Relaxed structures: W(110) on TaN(11−20) (ε-TaN structure)

The metal film is strained to fit the substrate, and the learned potential PET-MAD placed it. DFT then relaxed the substrate's upper half and the film's two nearest planes, with the rest of the film rigid.

The substrate's slab alone (36 N and 36 Ta atoms), relaxed in r2SCAN+rVV10:
72
Lattice="0 8.7128 0 -8.9876 0 0 0 0 28.9801" pbc="T T F"
N -7.264 0 5.5
N -1.728 0 5.5
N -7.264 2.904 5.5
N -1.728 2.905 5.5
N -7.264 5.808 5.5
N -1.728 5.809 5.5
Ta -6.167 1.452 6.363
Ta -2.825 1.452 6.363
Ta -6.167 4.356 6.363
Ta -2.825 4.356 6.363
Ta -6.167 7.26 6.363
Ta -2.825 7.261 6.363
N -4.496 0 6.464
Ta -0.002 0 6.491
N -4.496 2.904 6.464
Ta -0.002 2.905 6.491
N -4.496 5.808 6.464
Ta -0.002 5.809 6.491
Ta -4.494 0 8.682
Ta -4.494 2.904 8.682
Ta -4.494 5.808 8.682
Ta -7.449 1.452 8.846
Ta -1.54 1.452 8.845
Ta -7.449 4.356 8.846
Ta -1.54 4.356 8.845
Ta -7.449 7.26 8.846
Ta -1.54 7.26 8.845
N -0.001 0 9.249
N -0.001 2.904 9.249
N -0.001 5.808 9.249
N -6.259 0 9.819
N -2.729 0 9.819
N -6.259 2.904 9.819
N -2.729 2.904 9.819
N -6.259 5.809 9.819
N -2.729 5.809 9.819
Ta -0.001 0 11.334
Ta -0.001 2.904 11.334
Ta -0.001 5.808 11.334
Ta -5.989 1.452 11.402
Ta -2.999 1.452 11.402
Ta -5.989 4.356 11.402
Ta -2.999 4.356 11.402
Ta -5.989 7.261 11.402
Ta -2.999 7.261 11.402
N -4.494 0 12.217
N -4.494 2.904 12.217
N -4.494 5.809 12.217
N -7.25 0 12.343
N -1.74 0 12.343
N -7.25 2.904 12.343
N -1.74 2.904 12.343
N -7.25 5.808 12.343
N -1.74 5.808 12.343
Ta -7.453 1.452 13.95
Ta -7.453 4.356 13.95
Ta -7.453 7.26 13.95
Ta -4.495 1.451 14.003
Ta -1.536 1.452 13.95
Ta -4.495 4.356 14.003
Ta -1.536 4.356 13.95
Ta -4.495 7.26 14.003
Ta -1.536 7.261 13.95
N -0.001 0 14.48
N -0.001 2.904 14.48
N -0.001 5.808 14.48
N -5.987 -0.001 14.605
N -3.003 -0.001 14.606
N -5.987 2.904 14.605
N -3.003 2.904 14.606
N -5.987 5.808 14.605
N -3.003 5.808 14.606

The strained film alone (48 W atoms), relaxed in r2SCAN+rVV10:
48
Lattice="0 8.7128 0 -8.9876 0 0 0 0 28.9801" pbc="T T F"
W -8.193 0.549 16.722
W -5.197 0.549 16.722
W -2.201 0.549 16.722
W -6.695 2.727 16.722
W -3.699 2.727 16.722
W -0.703 2.727 16.722
W -8.193 4.906 16.722
W -5.197 4.906 16.722
W -2.201 4.906 16.722
W -6.695 7.084 16.722
W -3.699 7.084 16.722
W -0.703 7.084 16.722
W -6.703 0.549 18.969
W -3.707 0.549 18.969
W -0.711 0.549 18.969
W -8.201 2.727 18.969
W -5.205 2.727 18.969
W -2.209 2.727 18.969
W -6.703 4.906 18.969
W -3.707 4.906 18.969
W -0.711 4.906 18.969
W -8.201 7.084 18.969
W -5.205 7.084 18.969
W -2.209 7.084 18.969
W -8.204 0.551 21.268
W -5.208 0.551 21.268
W -2.212 0.551 21.268
W -6.706 2.729 21.268
W -3.71 2.729 21.268
W -0.714 2.729 21.268
W -8.204 4.908 21.268
W -5.208 4.908 21.268
W -2.212 4.908 21.268
W -6.706 7.086 21.268
W -3.71 7.086 21.268
W -0.714 7.086 21.268
W -6.706 0.551 23.503
W -3.71 0.551 23.503
W -0.714 0.551 23.503
W -8.204 2.729 23.503
W -5.208 2.729 23.503
W -2.212 2.729 23.503
W -6.706 4.908 23.503
W -3.71 4.908 23.503
W -0.714 4.908 23.503
W -8.204 7.086 23.503
W -5.208 7.086 23.503
W -2.212 7.086 23.503
